Relaxed point defects in B5As3S3 (Pna21)

Each is one defect in a periodic cell, named by the atoms that it adds and removes. Nearby atoms may have rearranged, and its site needn't be the most stable one. Unless it was free, the lattice is the bulk crystal's, which may come from another functional.

Ge in place of one As atom (As47B80GeS48, charge -1), relaxed in r2SCAN+rVV10:
176
Lattice="0 -9.8663 -10.8946 0 9.8663 -10.8946 11.4133 -9.8663 0" pbc="T T T"
S 8.142 -5.854 -19.692
As 2.227 -2.378 -19.704
S 10.805 -10.727 -19.519
S 5.091 -4.037 -19.541
B 9.186 -7.351 -19.096
B 3.276 -0.697 -19.095
B 3.315 -3.997 -18.943
B 0.31 -2.396 -18.931
S 8.972 -10.79 -16.969
As 6.195 -9.052 -16.999
As 9.165 -7.492 -16.989
As 3.456 -7.311 -16.989
As 8.96 -4.134 -17.005
S 3.265 -4.016 -16.971
S 0.408 -2.46 -16.966
S 6.113 -2.472 -16.97
As 3.254 -0.805 -17.009
S 6.312 -5.83 -16.82
S 0.608 0.891 -16.82
B 10.941 -13.917 -16.355
B 8.139 -9.183 -16.365
B 2.429 -5.623 -16.362
B 2.217 -2.523 -16.367
B 7.932 -2.409 -16.369
B 5.233 -0.884 -16.35
B 11.093 -7.471 -16.212
B 5.383 -7.334 -16.213
B 8.082 -5.875 -16.218
B 2.376 0.933 -16.216
As 10.92 -13.986 -14.28
As 7.952 -12.422 -14.261
As 5.215 -10.682 -14.273
As 8.155 -9.068 -14.281
S 11.003 -7.407 -14.252
S 8.14 -5.854 -14.251
As 2.448 -5.734 -14.28
As 10.92 -4.121 -14.271
As 7.952 -2.554 -14.26
As 2.247 -2.383 -14.26
As 5.213 -0.815 -14.273
As 2.447 4.13 -14.281
S 5.295 -7.398 -14.248
S 2.432 0.913 -14.246
S 10.802 -10.762 -14.091
S 5.096 -4.038 -14.094
B 8.978 -14.112 -13.639
B 6.176 -8.983 -13.625
B 3.477 -7.458 -13.645
B 9.185 -7.347 -13.646
B 0.468 -5.816 -13.624
B 8.97 -4.247 -13.639
B 3.27 -0.692 -13.638
B 6.177 0.882 -13.626
B 3.477 2.407 -13.644
B 0.472 4.041 -13.625
B 6.024 -12.402 -13.485
B 9.033 -10.806 -13.49
B 3.328 -3.998 -13.488
B 6.024 -2.534 -13.485
B 0.316 -2.403 -13.488
B 9.036 -0.938 -13.489
As 8.961 -14 -11.556
As 3.251 -10.671 -11.556
As 8.972 -4.134 -11.557
As 3.254 -0.8 -11.555
As 6.196 0.815 -11.55
As 0.481 4.128 -11.551
S 6.111 -12.339 -11.521
S 8.975 -10.784 -11.521
As 6.194 -9.052 -11.55
As 9.164 -7.484 -11.537
As 3.456 -7.316 -11.536
As 0.489 -5.749 -11.549
S 3.271 -4.017 -11.519
S 0.405 -2.465 -11.523
S 6.116 -2.469 -11.523
S 8.979 -0.919 -11.519
As 3.453 2.555 -11.535
S 3.265 5.851 -11.52
S 0.402 7.396 -11.54
S 0.604 -8.972 -11.374
S 6.312 -5.831 -11.378
S 0.606 0.896 -11.375
B 10.94 -13.917 -10.9
B 7.931 -12.278 -10.92
B 5.232 -10.75 -10.901
B 8.139 -9.176 -10.917
B 2.433 -5.624 -10.916
B 10.941 -4.046 -10.908
B 2.224 -2.523 -10.921
B 7.936 -2.418 -10.917
B 5.234 -0.884 -10.901
B 8.14 0.685 -10.916
B 2.425 4.243 -10.913
B 2.212 7.346 -10.92
B 11.094 -17.334 -10.762
B 8.081 -15.737 -10.767
B 2.372 -8.932 -10.768
B 11.092 -7.462 -10.759
B 5.385 -7.331 -10.763
B 8.082 -5.868 -10.763
B 2.372 0.937 -10.767
B 5.384 2.533 -10.764
S 11.007 -17.271 -8.798
As 10.921 -13.986 -8.825
As 7.951 -12.421 -8.813
As 5.217 -10.678 -8.826
As 8.157 -9.064 -8.833
S 2.431 -8.957 -8.799
S 5.293 -7.396 -8.798
S 11.005 -7.418 -8.8
S 8.12 -5.864 -8.799
As 2.448 -5.735 -8.833
Ge 10.919 -4.114 -8.829
As 7.952 -2.566 -8.809
As 2.244 -2.38 -8.814
As 5.209 -0.812 -8.826
As 8.154 0.792 -8.833
S 2.433 0.924 -8.798
S 5.303 2.467 -8.801
As 2.439 4.125 -8.828
S 5.097 -4.033 -8.651
S 10.803 -10.766 -8.649
B 8.977 -14.113 -8.193
B 6.179 -8.982 -8.18
B 3.474 -7.463 -8.201
B 9.187 -7.342 -8.21
B 0.469 -5.818 -8.179
B 8.967 -4.251 -8.195
B 3.267 -0.685 -8.196
B 6.179 0.883 -8.181
B 3.487 2.416 -8.205
B 0.474 4.045 -8.181
B 9.04 -0.942 -8.052
B 6.021 -12.402 -8.041
B 9.033 -10.804 -8.046
B 3.33 -3.997 -8.046
B 6.022 -2.524 -8.045
B 0.316 -2.402 -8.039
S 8.977 -10.784 -6.078
As 6.197 -9.052 -6.103
As 9.166 -7.481 -6.095
As 3.457 -7.317 -6.092
As 0.489 -5.751 -6.103
As 8.957 -4.135 -6.121
S 3.271 -4.018 -6.078
S 0.406 -2.467 -6.075
S 6.111 -2.47 -6.079
As 3.254 -0.8 -6.112
As 0.492 4.116 -6.115
S 6.312 -5.828 -5.92
S 0.604 0.894 -5.919
B 10.94 -13.92 -5.452
B 8.142 -9.174 -5.471
B 2.435 -5.624 -5.47
B 2.227 -2.524 -5.477
B 7.93 -2.416 -5.472
B 5.234 -0.885 -5.456
B 11.095 -7.46 -5.314
B 5.386 -7.333 -5.317
B 8.084 -5.864 -5.318
B 2.374 0.938 -5.324
As 8.157 -9.067 -3.386
S 5.295 -7.399 -3.353
As 2.247 -2.381 -3.371
S 2.434 0.915 -3.353
S 11.004 -7.404 -3.349
S 8.141 -5.852 -3.348
S 10.8 -10.762 -3.212
S 5.096 -4.039 -3.199
B 9.186 -7.345 -2.748
B 3.272 -0.691 -2.746
B 3.325 -3.998 -2.593
B 0.323 -2.396 -2.596
As 9.163 -7.489 -0.64
S 6.313 -5.828 -0.475

Ge in place of one As atom (As47B80GeS48, atomic moments summing to 0.7 μB), relaxed in r2SCAN+rVV10:
176
Lattice="0 -9.8663 -10.8946 0 9.8663 -10.8946 11.4133 -9.8663 0" pbc="T T T"
S 8.137 -5.851 -19.69
As 2.247 -2.383 -19.701
S 10.792 -10.8 -19.563
S 5.105 -4.036 -19.541
B 9.179 -7.347 -19.09
B 3.285 -0.695 -19.089
B 3.335 -4 -18.937
B 0.353 -2.395 -18.895
S 8.979 -10.791 -16.965
As 6.196 -9.053 -16.996
As 9.159 -7.488 -16.984
As 3.457 -7.315 -16.986
As 8.96 -4.134 -17.003
S 3.276 -4.02 -16.966
S 0.417 -2.468 -16.956
S 6.116 -2.472 -16.967
As 3.258 -0.805 -17.005
S 6.31 -5.831 -16.821
S 0.604 0.892 -16.834
B 8.139 -9.181 -16.364
B 2.433 -5.622 -16.357
B 2.229 -2.527 -16.357
B 7.934 -2.406 -16.367
B 10.935 -13.918 -16.341
B 5.235 -0.885 -16.346
B 11.085 -7.474 -16.209
B 5.383 -7.334 -16.209
B 8.077 -5.87 -16.213
B 2.371 0.929 -16.216
As 10.919 -13.986 -14.27
As 7.953 -12.42 -14.258
As 5.214 -10.681 -14.271
As 8.155 -9.067 -14.28
As 2.45 -5.735 -14.276
As 10.919 -4.12 -14.27
As 7.953 -2.552 -14.26
As 2.252 -2.386 -14.253
As 5.213 -0.815 -14.271
As 2.449 4.13 -14.28
S 5.295 -7.398 -14.246
S 11.001 -7.406 -14.249
S 8.137 -5.852 -14.246
S 2.428 0.91 -14.247
S 10.804 -10.766 -14.099
S 5.099 -4.039 -14.093
B 8.977 -14.113 -13.635
B 6.177 -8.983 -13.623
B 3.477 -7.461 -13.643
B 9.184 -7.344 -13.643
B 0.471 -5.819 -13.62
B 8.971 -4.245 -13.638
B 3.271 -0.692 -13.637
B 6.177 0.882 -13.623
B 3.476 2.404 -13.645
B 0.475 4.042 -13.624
B 6.026 -12.401 -13.482
B 9.036 -10.803 -13.488
B 3.333 -4.002 -13.483
B 6.025 -2.534 -13.484
B 0.322 -2.401 -13.483
B 9.038 -0.937 -13.488
As 8.96 -14.001 -11.554
As 3.255 -10.67 -11.556
As 8.968 -4.134 -11.557
As 3.253 -0.801 -11.555
As 0.484 4.127 -11.551
S 6.115 -12.338 -11.519
S 8.979 -10.782 -11.519
As 6.195 -9.051 -11.548
As 9.16 -7.479 -11.534
As 3.454 -7.319 -11.535
As 0.488 -5.751 -11.546
S 3.272 -4.02 -11.515
S 0.406 -2.467 -11.519
S 6.111 -2.47 -11.522
S 8.976 -0.92 -11.519
As 6.194 0.814 -11.549
As 3.452 2.553 -11.537
S 3.27 5.848 -11.517
S 0.408 7.393 -11.538
S 0.602 -8.974 -11.375
S 6.307 -5.829 -11.376
S 0.604 0.903 -11.375
B 10.937 -13.919 -10.895
B 7.933 -12.276 -10.919
B 5.235 -10.75 -10.899
B 8.139 -9.174 -10.917
B 2.431 -5.626 -10.913
B 10.936 -4.041 -10.905
B 2.225 -2.526 -10.918
B 7.93 -2.416 -10.918
B 5.231 -0.883 -10.899
B 8.137 0.686 -10.914
B 2.425 4.243 -10.912
B 2.218 7.343 -10.918
B 11.087 -17.338 -10.759
B 8.076 -15.736 -10.764
B 2.371 -8.936 -10.766
B 11.086 -7.458 -10.758
B 5.382 -7.331 -10.761
B 8.076 -5.864 -10.76
B 2.371 0.937 -10.766
B 5.381 2.532 -10.762
S 10.998 -17.276 -8.797
As 10.92 -13.986 -8.822
As 7.958 -12.415 -8.811
As 5.223 -10.679 -8.825
As 8.157 -9.061 -8.833
S 2.43 -8.962 -8.798
S 5.291 -7.398 -8.797
S 10.994 -7.38 -8.8
S 8.113 -5.853 -8.793
As 2.447 -5.738 -8.831
Ge 10.91 -4.11 -8.834
As 7.944 -2.565 -8.809
As 2.247 -2.382 -8.811
As 5.207 -0.811 -8.824
As 8.154 0.793 -8.831
S 2.43 0.925 -8.797
S 5.301 2.466 -8.799
As 2.447 4.13 -8.827
S 10.805 -10.766 -8.659
S 5.096 -4.033 -8.652
B 8.978 -14.111 -8.19
B 6.181 -8.979 -8.175
B 3.474 -7.465 -8.197
B 9.179 -7.332 -8.197
B 0.471 -5.824 -8.172
B 8.97 -4.248 -8.185
B 3.266 -0.685 -8.193
B 6.178 0.88 -8.177
B 3.487 2.411 -8.199
B 0.495 4.048 -8.158
B 6.031 -12.399 -8.037
B 9.039 -10.797 -8.042
B 3.331 -4.001 -8.042
B 6.02 -2.525 -8.04
B 0.323 -2.398 -8.033
B 9.034 -0.945 -8.038
S 8.982 -10.781 -6.075
As 6.197 -9.052 -6.1
As 9.161 -7.477 -6.087
As 3.453 -7.319 -6.091
As 0.49 -5.754 -6.099
As 8.956 -4.139 -6.111
S 3.274 -4.02 -6.075
S 0.408 -2.468 -6.073
S 6.113 -2.469 -6.076
As 3.253 -0.801 -6.11
As 0.494 4.115 -6.103
S 6.305 -5.828 -5.921
S 0.604 0.9 -5.931
B 8.141 -9.174 -5.469
B 2.434 -5.625 -5.468
B 2.229 -2.526 -5.473
B 7.931 -2.415 -5.468
B 5.233 -0.884 -5.452
B 10.937 -13.92 -5.449
B 11.088 -7.465 -5.308
B 5.381 -7.334 -5.314
B 8.074 -5.864 -5.311
B 2.371 0.936 -5.32
As 8.156 -9.066 -3.385
S 5.294 -7.4 -3.351
As 2.25 -2.384 -3.368
S 2.43 0.914 -3.351
S 11.002 -7.404 -3.347
S 8.136 -5.852 -3.343
S 10.801 -10.764 -3.214
S 5.1 -4.039 -3.199
B 9.184 -7.343 -2.745
B 3.272 -0.692 -2.745
B 3.331 -4 -2.591
B 0.327 -2.395 -2.594
As 9.159 -7.487 -0.639
S 6.309 -5.83 -0.476
